Relaxed point defects in MgAl2SiN4 (Pmn21)

Each is one defect in a periodic cell, named by the atoms that it adds and removes. Nearby atoms may have rearranged, and its site needn't be the most stable one. Unless it was free, the lattice is the bulk crystal's, which may come from another functional.

One N vacancy (Al16Mg8N31Si8, charge +3), loosely relaxed in r2SCAN:
63
Lattice="6.3249 5.3306 -4.9824 6.3249 -5.3306 -4.9824 -6.3249 5.3306 -4.9824" pbc="T T T"
N 6.326 4.255 -13.183
Al 7.886 3.531 -12.438
Al 4.721 3.561 -12.449
Si 3.155 6.3 -12.437
N 3.186 1.053 -10.7
N 9.492 1.09 -10.699
N 3.161 6.415 -10.697
Al 1.516 1.769 -10.619
N 4.914 3.542 -10.572
N 7.725 3.539 -10.573
N 1.413 3.586 -10.598
N 1.408 8.881 -10.565
N 6.32 0.758 -10.386
Al 4.746 1.77 -9.992
Al 7.899 1.768 -9.964
Si 0.003 4.382 -9.963
Mg 3.17 4.477 -10.018
Al 1.579 7.104 -9.966
Si 6.324 4.342 -9.947
Si 0.016 9.702 -9.95
N 6.315 -1.052 -8.197
N 0.021 4.23 -8.201
N 6.31 4.196 -8.207
N -1.766 1.796 -8.083
N 4.489 1.791 -8.087
N 8.092 1.792 -8.088
N -1.778 7.125 -8.09
N 1.746 7.101 -8.078
N 3.162 -0.797 -7.889
N 9.504 -0.738 -7.898
N 3.179 4.589 -7.895
Al 4.787 -1.824 -7.46
Al 7.929 -1.68 -7.513
Mg 6.375 0.891 -7.52
Al -1.592 3.551 -7.459
Al 7.916 3.551 -7.462
Si -3.126 6.25 -7.47
Mg -0.037 6.247 -7.526
Si 3.165 6.322 -7.454
Mg -0.176 0.775 -7.447
Al 4.725 3.573 -7.448
Si 3.491 0.728 -7.282
Al 1.573 3.948 -7.322
N 3.145 1.066 -5.677
N 4.928 -1.779 -5.587
N -1.398 3.549 -5.588
N 4.926 3.554 -5.585
N 1.42 3.543 -5.545
N 6.324 -4.568 -5.406
N 0.012 0.756 -5.374
N 6.311 0.763 -5.399
Al 4.747 -3.551 -4.974
Mg 3.148 -0.938 -4.972
Al -1.593 1.781 -4.989
Al 4.785 1.803 -4.955
Mg -3.166 4.456 -5.038
Mg 3.209 4.501 -4.99
Al 1.549 1.767 -4.918
Si -0.032 4.391 -4.95
N -1.767 1.784 -3.114
N 1.726 1.781 -2.974
N 3.17 -0.768 -2.909
Mg -0.081 0.789 -2.632

One N vacancy (Al16Mg8N31Si8, charge -3), loosely relaxed in r2SCAN:
63
Lattice="6.3249 5.3306 -4.9824 6.3249 -5.3306 -4.9824 -6.3249 5.3306 -4.9824" pbc="T T T"
N 6.311 4.247 -13.195
Al 4.739 3.58 -12.458
Al 7.933 3.62 -12.444
Si 3.186 6.276 -12.43
N 3.18 1.094 -10.81
N 9.491 1.122 -10.673
N 1.408 3.583 -10.652
N 3.165 6.406 -10.682
N 7.696 3.539 -10.555
N 4.894 3.561 -10.572
N 1.421 8.885 -10.565
N 6.289 0.803 -10.334
Al 4.673 1.789 -9.962
Mg 3.127 4.447 -9.962
Al 1.583 7.111 -9.954
Si 0.009 9.721 -9.953
Al 7.887 1.777 -9.94
Si 0.034 4.385 -9.95
Si 6.296 4.376 -9.937
Al 1.647 1.771 -9.838
N 6.314 -1.066 -8.185
N 6.304 4.183 -8.19
N -0.034 4.346 -8.199
N -1.722 1.775 -8.052
N 4.38 1.781 -8.099
N 8.086 1.768 -8.058
N -1.73 7.144 -8.094
N 1.759 7.127 -8.065
N 9.508 -0.747 -7.916
N 3.152 4.598 -7.855
N 3.265 -0.931 -7.806
Al 7.925 -1.778 -7.531
Mg 0.264 0.932 -7.547
Si 2.826 0.866 -7.488
Mg 6.223 0.881 -7.537
Al 1.539 3.435 -7.486
Al 4.668 3.524 -7.466
Al -1.579 3.578 -7.472
Al 7.925 3.553 -7.467
Mg 0.003 6.23 -7.476
Al 4.793 -1.832 -7.427
Si 3.166 6.299 -7.442
N 3.267 1.015 -5.652
N 4.972 -1.815 -5.552
N 4.935 3.537 -5.596
N -1.42 3.575 -5.577
N 6.308 -4.588 -5.459
N 1.409 3.665 -5.524
N 6.361 0.774 -5.424
N -0.053 0.74 -5.343
Al 1.611 1.77 -5.211
Mg 3.186 -0.891 -5.088
Mg 3.181 4.487 -5.053
Al 4.797 -3.572 -4.955
Al -1.572 1.78 -4.975
Al 4.782 1.755 -4.983
Si -0.012 4.407 -4.94
Mg -3.196 4.568 -4.911
N 1.772 1.794 -3.21
N -1.737 1.748 -3.09
N 3.153 -0.775 -2.955
Mg 0.043 0.842 -2.598
Si 3.162 0.966 -2.565

One N vacancy (Al16Mg8N31Si8, charge +1), loosely relaxed in r2SCAN:
63
Lattice="6.3249 5.3306 -4.9824 6.3249 -5.3306 -4.9824 -6.3249 5.3306 -4.9824" pbc="T T T"
N 6.33 4.253 -13.179
Al 4.737 3.559 -12.454
Al 7.905 3.546 -12.445
Si 3.155 6.285 -12.438
N 3.17 1.077 -10.689
N 9.49 1.077 -10.696
N 3.167 6.417 -10.695
N 4.926 3.549 -10.575
N 7.731 3.545 -10.566
N 1.414 3.552 -10.556
N 1.404 8.88 -10.571
N 6.324 0.76 -10.383
Al 1.577 1.773 -10.063
Al 4.759 1.778 -9.976
Al 7.9 1.769 -9.961
Si -0.005 4.378 -9.957
Si 6.329 4.375 -9.952
Mg 3.177 4.481 -10.019
Al 1.577 7.101 -9.968
Si 0.006 9.696 -9.94
N 6.328 -1.084 -8.205
N 0.011 4.218 -8.207
N 6.32 4.252 -8.203
N -1.76 1.783 -8.075
N 4.524 1.798 -8.094
N 8.081 1.786 -8.079
N -1.763 7.111 -8.085
N 1.757 7.108 -8.081
N 3.144 -0.752 -7.892
N 9.491 -0.759 -7.886
N 3.165 4.567 -7.896
Al 4.741 -1.774 -7.474
Al 7.92 -1.759 -7.476
Mg -0.008 0.859 -7.532
Si 3.164 0.944 -7.451
Mg 6.317 0.865 -7.529
Al -1.594 3.554 -7.465
Al 4.737 3.569 -7.469
Al 7.911 3.561 -7.474
Mg -0.003 6.191 -7.524
Si -3.158 6.28 -7.466
Si 3.161 6.29 -7.457
Al 1.602 3.622 -7.449
N 3.143 1.096 -5.717
N 4.923 -1.786 -5.591
N -1.405 3.55 -5.585
N 1.402 3.539 -5.591
N 4.925 3.556 -5.589
N 6.341 -4.564 -5.357
N 0.009 0.761 -5.416
N 6.321 0.757 -5.399
Al 4.741 -3.556 -4.973
Mg 3.16 -0.866 -5.029
Al -1.57 1.772 -4.984
Al 1.561 1.771 -4.964
Al 4.755 1.778 -4.986
Si -0.009 4.382 -4.969
Mg -3.164 4.46 -5.031
Mg 3.168 4.472 -5.017
N -1.757 1.781 -3.097
N 1.756 1.785 -3.079
N 3.167 -0.758 -2.906
Mg -0.006 0.859 -2.536

One N vacancy (Al16Mg8N31Si8, charge +2, atomic moments summing to 0.4 μB), loosely relaxed in r2SCAN:
63
Lattice="6.3249 5.3306 -4.9824 6.3249 -5.3306 -4.9824 -6.3249 5.3306 -4.9824" pbc="T T T"
N 6.328 4.265 -13.183
Al 4.731 3.569 -12.452
Al 7.891 3.54 -12.441
Si 3.162 6.289 -12.437
N 3.19 1.053 -10.697
N 9.489 1.088 -10.695
N 3.163 6.414 -10.696
N 4.917 3.547 -10.573
N 7.725 3.542 -10.569
N 1.416 3.58 -10.586
N 1.409 8.881 -10.568
Al 1.529 1.764 -10.485
N 6.32 0.761 -10.376
Al 4.751 1.776 -9.978
Al 7.898 1.77 -9.959
Si 0.001 4.379 -9.955
Mg 3.174 4.48 -10.012
Al 1.578 7.102 -9.966
Si 6.325 4.356 -9.949
Si 0.012 9.697 -9.947
N 6.315 -1.064 -8.198
N 0.021 4.219 -8.199
N 6.317 4.214 -8.205
N -1.754 1.784 -8.077
N 4.501 1.798 -8.084
N 8.089 1.784 -8.079
N -1.761 7.12 -8.083
N 1.747 7.109 -8.08
N 3.149 -0.773 -7.879
N 9.497 -0.748 -7.901
N 3.171 4.58 -7.888
Al 4.757 -1.793 -7.461
Al 7.924 -1.703 -7.505
Mg -0.053 0.839 -7.492
Mg 6.336 0.881 -7.518
Al -1.593 3.549 -7.462
Al 4.732 3.57 -7.455
Al 7.919 3.554 -7.468
Mg -0.011 6.211 -7.516
Si -3.125 6.258 -7.47
Si 3.155 6.31 -7.453
Si 3.291 0.853 -7.358
Al 1.594 3.75 -7.383
N 3.151 1.079 -5.668
N 4.931 -1.784 -5.585
N 1.411 3.541 -5.551
N -1.4 3.55 -5.586
N 4.927 3.55 -5.584
N 6.319 -4.573 -5.407
N 0.011 0.761 -5.377
N 6.318 0.758 -5.394
Al 4.744 -3.553 -4.973
Mg 3.157 -0.905 -5.007
Al -1.587 1.778 -4.989
Al 4.776 1.787 -4.964
Si -0.022 4.389 -4.955
Mg -3.164 4.456 -5.021
Mg 3.19 4.49 -5.01
Al 1.558 1.768 -4.925
N -1.772 1.789 -3.108
N 1.74 1.781 -2.993
N 3.173 -0.765 -2.918
Mg -0.063 0.816 -2.615

One N vacancy (Al16Mg8N31Si8, charge -2, atomic moments summing to 0.3 μB), loosely relaxed in r2SCAN:
63
Lattice="6.3249 5.3306 -4.9824 6.3249 -5.3306 -4.9824 -6.3249 5.3306 -4.9824" pbc="T T T"
N 6.323 4.242 -13.188
Al 4.739 3.585 -12.455
Al 7.938 3.596 -12.446
Si 3.185 6.28 -12.436
N 3.152 1.109 -10.748
N 9.496 1.11 -10.679
N 1.396 3.622 -10.662
N 3.166 6.406 -10.688
N 7.71 3.539 -10.556
N 4.901 3.558 -10.567
N 1.416 8.885 -10.564
N 6.299 0.788 -10.345
Si 0.011 4.408 -9.963
Mg 3.136 4.459 -9.974
Al 1.581 7.108 -9.96
Al 4.686 1.785 -9.948
Al 7.894 1.774 -9.946
Si 6.307 4.374 -9.942
Si 0.009 9.717 -9.945
Al 1.613 1.862 -9.85
N 6.329 -1.076 -8.216
N 6.305 4.196 -8.192
N -0.054 4.363 -8.213
N -1.723 1.78 -8.054
N 4.393 1.764 -8.079
N 8.087 1.773 -8.065
N -1.751 7.143 -8.075
N 1.765 7.12 -8.071
N 9.506 -0.746 -7.928
N 3.152 4.587 -7.864
N 3.265 -0.925 -7.846
Mg 0.245 0.917 -7.555
Al 1.53 3.478 -7.568
Al 7.927 -1.761 -7.526
Mg 6.245 0.871 -7.545
Al 4.678 3.524 -7.468
Al -1.584 3.578 -7.475
Al 7.918 3.552 -7.463
Mg -0.002 6.242 -7.483
Al 4.801 -1.836 -7.45
Si 2.92 0.811 -7.43
Si 3.169 6.29 -7.448
N 4.957 -1.806 -5.569
N 3.236 1.025 -5.639
N 4.931 3.548 -5.593
N -1.419 3.562 -5.588
N 1.398 3.593 -5.598
N 6.336 -4.572 -5.406
N -0.027 0.744 -5.369
N 6.341 0.79 -5.43
Al 1.596 1.757 -5.103
Mg 3.163 4.474 -5.073
Al 4.79 -3.567 -4.952
Mg 3.183 -0.895 -5.045
Al -1.567 1.77 -4.984
Al 4.773 1.77 -4.972
Si -0.007 4.386 -4.973
Mg -3.18 4.53 -4.961
N 1.761 1.795 -3.167
N -1.729 1.737 -3.093
N 3.147 -0.761 -2.923
Mg 0.036 0.838 -2.551
Si 3.153 0.971 -2.517

One N vacancy (Al16Mg8N31Si8, charge -4, atomic moments summing to 0.4 μB), loosely relaxed in r2SCAN:
63
Lattice="6.3249 5.3306 -4.9824 6.3249 -5.3306 -4.9824 -6.3249 5.3306 -4.9824" pbc="T T T"
N 6.293 4.23 -13.201
Al 4.724 3.567 -12.461
Al 7.931 3.647 -12.447
Si 3.164 6.266 -12.43
N 3.18 1.097 -10.801
N 9.498 1.142 -10.666
N 1.403 3.584 -10.663
N 3.154 6.388 -10.678
N 7.689 3.546 -10.555
N 4.889 3.555 -10.576
N 1.425 8.879 -10.565
N 6.305 0.792 -10.366
Al 4.69 1.779 -9.951
Si 0.002 9.714 -9.964
Al 7.885 1.78 -9.946
Si 0.042 4.376 -9.938
Mg 3.116 4.417 -9.927
Si 6.285 4.372 -9.927
Al 1.584 7.11 -9.943
Al 1.644 1.78 -9.749
N 6.32 -1.067 -8.197
N 6.316 4.192 -8.186
N -0.014 4.348 -8.193
N 4.523 1.757 -8.094
N 8.075 1.764 -8.061
N -1.733 7.133 -8.092
N 1.765 7.147 -8.06
N -1.766 1.766 -8.049
N 9.496 -0.755 -7.932
N 3.247 -0.888 -7.794
N 3.197 4.641 -7.844
Al 7.921 -1.794 -7.534
Mg 0.182 0.917 -7.535
Mg 6.264 0.863 -7.514
Si 2.802 1.024 -7.529
Al 1.58 3.34 -7.516
Al 4.674 3.506 -7.471
Al -1.559 3.567 -7.477
Al 7.93 3.554 -7.468
Mg 0.016 6.227 -7.489
Al 4.78 -1.794 -7.429
Si 3.18 6.325 -7.437
N 3.259 1.02 -5.65
N 4.935 3.523 -5.595
N -1.43 3.576 -5.579
N 6.294 -4.615 -5.492
N 4.973 -1.81 -5.55
N 1.403 3.646 -5.538
N 6.364 0.772 -5.407
N -0.079 0.734 -5.321
Al 1.601 1.761 -5.229
Mg 3.185 -0.882 -5.11
Mg 3.175 4.482 -5.093
Al 4.773 1.747 -4.985
Al -1.589 1.784 -4.97
Si -0.008 4.401 -4.957
Al 4.821 -3.572 -4.945
Mg -3.205 4.587 -4.891
N 1.768 1.781 -3.211
N -1.736 1.79 -3.089
N 3.16 -0.781 -2.958
Mg 0.03 0.846 -2.607
Si 3.158 0.96 -2.556

One Al vacancy (Al15Mg8N32Si8, charge -2, atomic moments summing to 0.7 μB), loosely relaxed in r2SCAN:
63
Lattice="6.3249 5.3306 -4.9824 6.3249 -5.3306 -4.9824 -6.3249 5.3306 -4.9824" pbc="T T T"
N 6.327 4.188 -13.189
Al 4.734 3.552 -12.452
Al 7.914 3.551 -12.456
Si 3.171 6.284 -12.441
N 3.333 1.007 -10.734
N 9.455 1.108 -10.709
N 3.175 6.42 -10.696
N 7.726 3.55 -10.571
N 4.937 3.551 -10.567
N 1.429 3.768 -10.625
N 1.377 8.867 -10.582
N 6.359 0.762 -10.389
Al 4.76 1.76 -9.965
Al 7.893 1.774 -9.959
Si 0.03 4.381 -9.969
Mg 3.161 4.438 -10.007
Si 6.326 4.404 -9.961
Al 1.565 7.092 -9.977
N 6.33 -1.084 -8.221
N -0.011 4.259 -8.203
N 6.329 4.275 -8.207
N -1.786 1.816 -8.084
N 4.593 1.77 -8.073
N 8.079 1.782 -8.072
N -1.765 7.121 -8.1
N 1.77 7.109 -8.094
N 3.17 -0.775 -7.886
N 9.511 -0.75 -7.923
N 3.18 4.58 -7.889
Mg 0.011 0.865 -7.77
N 1.789 1.791 -7.839
Al 4.754 -1.781 -7.481
Mg 6.343 0.838 -7.487
Al -1.599 3.575 -7.465
Al 1.588 3.592 -7.495
Al 4.747 3.557 -7.473
Al 7.911 3.57 -7.474
Mg -0.012 6.205 -7.532
Si 3.175 6.293 -7.465
Al 7.926 -1.778 -7.43
Si 3.207 0.929 -7.44
Si -3.153 6.289 -7.425
N 3.167 1.041 -5.692
N 4.926 -1.776 -5.599
N -1.406 3.549 -5.585
N 4.889 3.479 -5.607
N 1.411 3.558 -5.596
N 0.008 0.762 -5.46
N 6.103 -4.683 -5.363
N 6.288 0.792 -5.381
Mg 3.184 4.485 -5.05
Al 4.745 -3.561 -4.992
Mg 3.167 -0.888 -5.025
Al -1.551 1.764 -4.997
Al 1.567 1.765 -4.991
Al 4.735 1.757 -4.973
Si 0.003 4.381 -4.978
Si 6.268 4.36 -4.983
Mg -3.218 4.521 -5.023
N -1.737 1.775 -3.103
N 1.767 1.783 -3.098
N 3.153 -0.766 -2.936
Mg 0.049 0.888 -2.374

One Si vacancy (Al16Mg8N32Si7, charge -4), loosely relaxed in r2SCAN:
63
Lattice="6.3249 5.3306 -4.9824 6.3249 -5.3306 -4.9824 -6.3249 5.3306 -4.9824" pbc="T T T"
N 6.323 4.238 -13.174
Al 4.712 3.562 -12.434
Al 7.934 3.562 -12.434
N 3.204 1.023 -10.688
N 9.443 1.023 -10.688
N 1.612 3.44 -10.678
N 3.16 6.425 -10.708
N 4.921 3.557 -10.552
N 7.726 3.557 -10.552
N 1.43 8.972 -10.587
N 6.324 0.762 -10.379
Al 4.78 1.746 -9.973
Al 7.867 1.746 -9.972
Al 1.597 1.834 -9.974
Si 6.323 4.383 -9.954
Mg 3.082 4.473 -10.007
Al 1.584 7.179 -9.987
Si -0.001 9.73 -9.944
N 6.323 -1.103 -8.229
N 6.323 4.275 -8.203
N -1.791 1.773 -8.076
N 1.787 1.773 -8.076
N 4.592 1.776 -8.067
N 8.054 1.776 -8.066
Mg -0.002 6.092 -8.077
N -1.819 7.153 -8.092
N 1.815 7.153 -8.091
N 3.146 -0.74 -7.931
N 9.5 -0.741 -7.932
N -0.002 4.19 -7.9
N 3.166 4.56 -7.891
Mg -0.002 0.908 -7.589
Al 4.734 -1.804 -7.451
Al 7.912 -1.805 -7.451
Si 3.174 0.95 -7.47
Si 9.472 0.949 -7.47
Al -1.565 3.56 -7.463
Al 1.561 3.56 -7.462
Al 4.733 3.566 -7.482
Al 7.912 3.566 -7.482
Si -3.166 6.27 -7.447
Si 3.163 6.27 -7.447
Mg 6.323 0.748 -7.287
N 4.709 -1.891 -5.695
N 3.163 1.094 -5.725
N 4.893 3.641 -5.605
N -1.441 3.509 -5.535
N 1.437 3.51 -5.534
N -0.001 0.749 -5.448
N 6.324 -4.558 -5.347
N 6.324 1.095 -5.296
Al 4.724 -3.497 -4.991
Mg 3.239 -0.858 -5.025
Al -1.576 1.748 -4.983
Al 1.573 1.748 -4.984
Al 4.738 1.849 -5.005
Si -0.003 4.375 -5.016
Mg -3.144 4.473 -5.017
Mg 3.141 4.472 -5.017
N -1.746 1.716 -3.122
N 1.743 1.716 -3.123
N 3.155 -0.771 -2.909
Mg -0.002 0.885 -2.464

One Si vacancy (Al16Mg8N32Si7, charge -3, atomic moments summing to 0.7 μB), loosely relaxed in r2SCAN:
63
Lattice="6.3249 5.3306 -4.9824 6.3249 -5.3306 -4.9824 -6.3249 5.3306 -4.9824" pbc="T T T"
N 6.323 4.247 -13.175
Al 4.723 3.561 -12.437
Al 7.923 3.561 -12.437
N 3.182 1.064 -10.691
N 9.466 1.066 -10.691
N 1.523 3.418 -10.69
N 3.151 6.418 -10.701
N 4.905 3.564 -10.552
N 7.741 3.565 -10.551
N 1.433 8.973 -10.584
N 6.324 0.767 -10.392
Al 4.783 1.754 -9.975
Al 7.864 1.755 -9.975
Si 6.323 4.383 -9.952
Mg 3.05 4.479 -9.999
Al 1.575 7.181 -9.986
Al 1.569 1.788 -9.949
Si -0.002 9.72 -9.944
N 6.324 -1.077 -8.238
N 6.323 4.263 -8.204
N -1.789 1.767 -8.068
N 1.785 1.766 -8.069
N 4.585 1.779 -8.074
N 8.061 1.779 -8.073
Mg -0.002 6.087 -8.062
N -1.814 7.155 -8.091
N 1.811 7.155 -8.091
N 3.159 -0.753 -7.904
N 9.487 -0.752 -7.905
N -0.003 4.175 -7.932
N 3.156 4.559 -7.889
Mg -0.002 0.902 -7.557
Al 4.755 -1.802 -7.507
Al 7.893 -1.803 -7.506
Si 3.179 0.951 -7.46
Si 9.467 0.95 -7.46
Al 4.728 3.565 -7.481
Al 7.917 3.565 -7.481
Si -3.16 6.272 -7.456
Si 3.157 6.272 -7.456
Al -1.559 3.557 -7.444
Al 1.553 3.556 -7.445
Mg 6.323 0.793 -7.319
N 4.799 -1.913 -5.706
N 3.171 1.088 -5.718
N 4.889 3.643 -5.602
N -1.444 3.516 -5.523
N 1.441 3.516 -5.523
N 6.324 -4.57 -5.359
N -0.002 0.75 -5.435
N 6.323 1.073 -5.312
Al 4.754 -3.545 -4.965
Mg 3.27 -0.851 -5.016
Al -1.581 1.746 -4.984
Al 1.577 1.746 -4.985
Al 4.747 1.851 -5.004
Si -0.002 4.384 -5.028
Mg -3.146 4.488 -5.014
Mg 3.144 4.488 -5.015
N -1.746 1.721 -3.117
N 1.743 1.72 -3.119
N 3.165 -0.771 -2.907
Mg -0.001 0.866 -2.481

One interstitial N atom (Al16Mg8N33Si8, charge +1, atomic moments summing to 1.4 μB), loosely relaxed in r2SCAN:
65
Lattice="6.3249 5.3306 -4.9824 6.3249 -5.3306 -4.9824 -6.3249 5.3306 -4.9824" pbc="T T T"
N 6.307 4.232 -13.194
Al 4.739 3.528 -12.478
Al 7.9 3.595 -12.46
N 3.132 1.104 -10.701
N 9.472 1.136 -10.661
N 1.293 3.504 -10.652
N 3.15 6.441 -10.704
N 4.915 3.558 -10.59
N 7.707 3.574 -10.588
N 1.388 8.885 -10.568
N 6.302 0.791 -10.404
Mg 3.091 4.432 -10.406
Al 1.526 1.759 -9.99
Al 4.72 1.793 -9.975
Al 7.857 1.809 -9.963
Si 6.307 4.389 -9.957
Al 1.567 7.107 -9.964
Si -0.01 9.714 -9.947
N 2.628 4.264 -8.392
N 6.312 -1.029 -8.242
N -0.124 4.245 -8.233
N 6.372 4.254 -8.213
N 1.663 1.694 -8.088
N -1.785 1.79 -8.083
N 4.535 1.809 -8.081
N 8.065 1.799 -8.086
N -1.775 7.099 -8.085
N 1.779 7.128 -8.072
N 3.144 -0.73 -7.907
N 9.461 -0.764 -7.844
N 3.588 4.817 -7.752
Al 7.846 -1.79 -7.524
Al 4.738 -1.67 -7.479
Mg -0.081 0.798 -7.503
Mg 6.322 0.873 -7.522
Si 3.123 0.967 -7.464
Si 9.462 0.98 -7.469
Al 1.276 3.374 -7.463
Al -1.674 3.573 -7.477
Al 7.929 3.572 -7.465
Mg -0.003 6.186 -7.536
Al 4.925 3.487 -7.407
Si 3.23 6.545 -7.386
N 3.137 1.095 -5.724
N 4.867 -1.75 -5.605
N 4.913 3.533 -5.558
N -1.426 3.575 -5.607
N 1.379 3.564 -5.62
N 6.283 -4.578 -5.421
N -0.033 0.773 -5.392
N 6.316 0.769 -5.397
Al 4.752 -3.523 -4.972
Si 6.276 -0.95 -4.996
Mg 3.126 -0.843 -5.027
Al -1.591 1.804 -4.99
Al 1.553 1.77 -4.992
Al 4.727 1.753 -4.973
Si -0.031 4.417 -4.995
Mg -3.183 4.492 -5.031
Mg 3.149 4.483 -5.019
N 1.738 1.784 -3.127
N -1.721 1.914 -3.102
N 3.126 -0.739 -2.913
Mg -0.016 0.876 -2.555
Si 3.136 0.968 -2.482

One interstitial N atom (Al16Mg8N33Si8, charge +3), relaxed in r2SCAN:
65
Lattice="6.3249 5.3306 -4.9824 6.3249 -5.3306 -4.9824 -6.3249 5.3306 -4.9824" pbc="T T T"
N 6.287 4.261 -13.191
Al 4.746 3.538 -12.47
Al 7.861 3.653 -12.45
N 3.135 1.116 -10.68
N 9.461 1.077 -10.682
N 3.138 6.468 -10.696
N 1.335 3.558 -10.555
N 4.934 3.558 -10.556
N 7.717 3.563 -10.585
N 1.37 8.899 -10.566
Mg 3.136 4.477 -10.53
N 6.301 0.777 -10.375
Al 1.542 1.774 -9.969
Al 4.73 1.773 -9.97
Al 1.543 7.128 -9.981
Al 7.833 1.801 -9.94
Si 6.337 4.4 -9.941
Si -0.01 9.745 -9.94
N 2.56 4.362 -8.266
N 6.312 -1.068 -8.208
N -0.151 4.27 -8.204
N 3.704 4.347 -8.238
N 6.422 4.27 -8.203
N -1.79 1.803 -8.078
N 1.708 1.765 -8.067
N 4.561 1.766 -8.069
N 8.06 1.804 -8.079
N -1.786 7.125 -8.063
N 1.709 7.166 -8.079
N 3.135 -0.727 -7.897
N 9.461 -0.757 -7.799
Al 7.852 -1.792 -7.487
Al 4.736 -1.677 -7.471
Mg -0.088 0.814 -7.5
Mg 6.358 0.815 -7.501
Si 9.46 1.004 -7.463
Al -1.696 3.585 -7.458
Al 7.967 3.584 -7.456
Mg -0.044 6.197 -7.501
Si 3.135 0.964 -7.425
Al 1.143 3.35 -7.36
Al 5.129 3.349 -7.359
Si -3.189 6.304 -7.441
Si 3.135 6.771 -7.327
N 3.134 1.098 -5.697
N 4.881 -1.769 -5.606
N -1.425 3.568 -5.587
N 1.379 3.568 -5.566
N 4.895 3.565 -5.565
N 6.296 -4.551 -5.394
N -0.028 0.779 -5.381
N 6.3 0.781 -5.381
Al 4.762 -3.53 -4.957
Si 6.256 -0.928 -4.959
Mg 3.137 -0.84 -5.007
Al -1.594 1.798 -4.998
Si -0.045 4.411 -4.958
Mg -3.189 4.498 -5.029
Mg 3.137 4.462 -4.958
Al 1.554 1.762 -4.946
Al 4.714 1.76 -4.947
N -1.763 1.835 -3.096
N 1.733 1.794 -3.08
N 3.135 -0.723 -2.9
Mg -0.009 0.867 -2.519

One interstitial N atom (Al16Mg8N33Si8, charge -1), loosely relaxed in r2SCAN:
65
Lattice="6.3249 5.3306 -4.9824 6.3249 -5.3306 -4.9824 -6.3249 5.3306 -4.9824" pbc="T T T"
N 6.24 4.17 -13.203
Al 4.675 3.563 -12.451
Al 7.919 3.648 -12.474
N 3.133 1.134 -10.734
N 9.474 1.132 -10.687
N 3.138 6.432 -10.687
N 1.389 3.598 -10.617
N 4.885 3.572 -10.564
N 7.699 3.579 -10.583
N 1.392 8.909 -10.561
N 6.297 0.802 -10.364
Al 1.498 1.775 -9.957
Al 4.702 1.795 -9.967
Al 7.878 1.809 -9.963
Si 6.3 4.394 -9.953
Mg 3.121 4.486 -9.994
Al 1.558 7.136 -9.954
Si 0.009 4.422 -9.928
N 6.331 -1.06 -8.196
N 1.83 0.85 -8.221
N 1.184 2.2 -8.2
N 6.293 4.227 -8.211
N -0.069 4.454 -8.182
N -1.812 1.81 -8.06
N 4.52 1.777 -8.082
N 8.054 1.805 -8.077
N -1.814 7.143 -8.099
N 1.763 7.161 -8.076
N 9.469 -0.726 -7.903
N 3.136 4.62 -7.874
N 3.338 -0.952 -7.797
Al 7.912 -1.75 -7.489
Mg -0.08 0.815 -7.518
Mg 6.312 0.882 -7.528
Si 9.454 0.98 -7.451
Al -1.591 3.604 -7.473
Al 4.685 3.561 -7.477
Al 7.898 3.576 -7.462
Mg -0.035 6.338 -7.499
Si 3.163 6.332 -7.454
Al 4.845 -1.866 -7.414
Si 3.283 0.745 -7.415
Al 1.5 3.755 -7.42
N 3.163 1.069 -5.71
N 4.887 3.549 -5.612
N -1.429 3.589 -5.58
N 6.262 -4.596 -5.455
N 4.958 -1.792 -5.532
N 1.395 3.612 -5.549
N -0.025 0.775 -5.404
N 6.313 0.804 -5.425
Mg 3.165 -0.89 -5.036
Al -1.593 1.801 -4.986
Al 1.557 1.794 -5.023
Al 4.738 1.791 -4.981
Si 6.288 4.379 -4.97
Mg 3.163 4.513 -5.029
Al 4.761 -3.555 -4.944
Si -0.029 4.413 -4.949
Mg -3.208 4.555 -4.937
N -1.725 1.743 -3.102
N 1.731 1.799 -3.131
N 3.127 -0.744 -2.924
Mg 0.002 0.827 -2.556
Si 3.128 0.969 -2.497

One interstitial N atom (Al16Mg8N33Si8, charge -3), loosely relaxed in r2SCAN:
65
Lattice="6.3249 5.3306 -4.9824 6.3249 -5.3306 -4.9824 -6.3249 5.3306 -4.9824" pbc="T T T"
N 6.283 4.176 -13.132
Al 7.86 3.49 -12.365
Si 3.154 6.278 -12.411
Al 4.587 3.381 -12.331
N 3.156 2.116 -11.364
N 9.48 1.076 -10.665
N 3.155 6.404 -10.657
N 7.703 3.504 -10.49
N 1.341 3.576 -10.463
N 4.97 3.577 -10.463
N 1.375 8.809 -10.537
N 6.264 0.754 -10.331
Mg 3.155 4.409 -10.029
Al 7.862 1.746 -9.92
Al 1.745 1.752 -9.92
Al 4.559 1.753 -9.921
Si -0.032 4.389 -9.898
Si 6.342 4.389 -9.897
Al 1.53 7.036 -9.946
Si 0 9.69 -9.893
N 3.15 0.684 -9.453
N -1.685 7.083 -8.355
N -0.054 4.313 -8.153
N 6.362 4.312 -8.153
N 6.35 -1.155 -8.148
N 1.73 7.057 -8.053
N -1.783 1.797 -8.047
N 8.091 1.797 -8.047
N 9.479 -0.737 -7.863
N 1.626 1.853 -7.904
N 4.681 1.856 -7.91
N 3.154 4.573 -7.896
Si 3.155 0.901 -7.695
N 3.153 -0.988 -7.59
Mg 6.349 0.808 -7.55
Mg -0.043 0.807 -7.548
Al 1.547 3.608 -7.457
Al 4.761 3.609 -7.457
Mg -0.07 6.215 -7.48
Al 8.046 -1.949 -7.35
Al 4.771 -1.839 -7.382
Al -1.616 3.588 -7.436
Al 7.925 3.588 -7.436
Si 3.154 6.258 -7.433
N 3.155 1.071 -5.825
N -1.39 3.479 -5.554
N 1.395 3.63 -5.591
N 4.914 3.629 -5.591
N 4.933 -1.827 -5.507
N -0.028 0.724 -5.463
N 6.336 0.723 -5.464
N 6.37 -4.577 -5.349
Mg 3.155 -0.853 -5.201
Al 1.552 1.777 -5.217
Al 4.756 1.776 -5.214
Al -1.546 1.707 -4.962
Mg 3.155 4.449 -4.965
Al 4.773 -3.585 -4.937
Si -0.015 4.361 -4.91
Mg -3.17 4.174 -4.803
N 1.67 1.752 -3.374
N -1.747 1.728 -3.069
N 3.154 -0.697 -2.858
Si 3.154 1.092 -2.747
Mg 0.054 0.885 -2.501
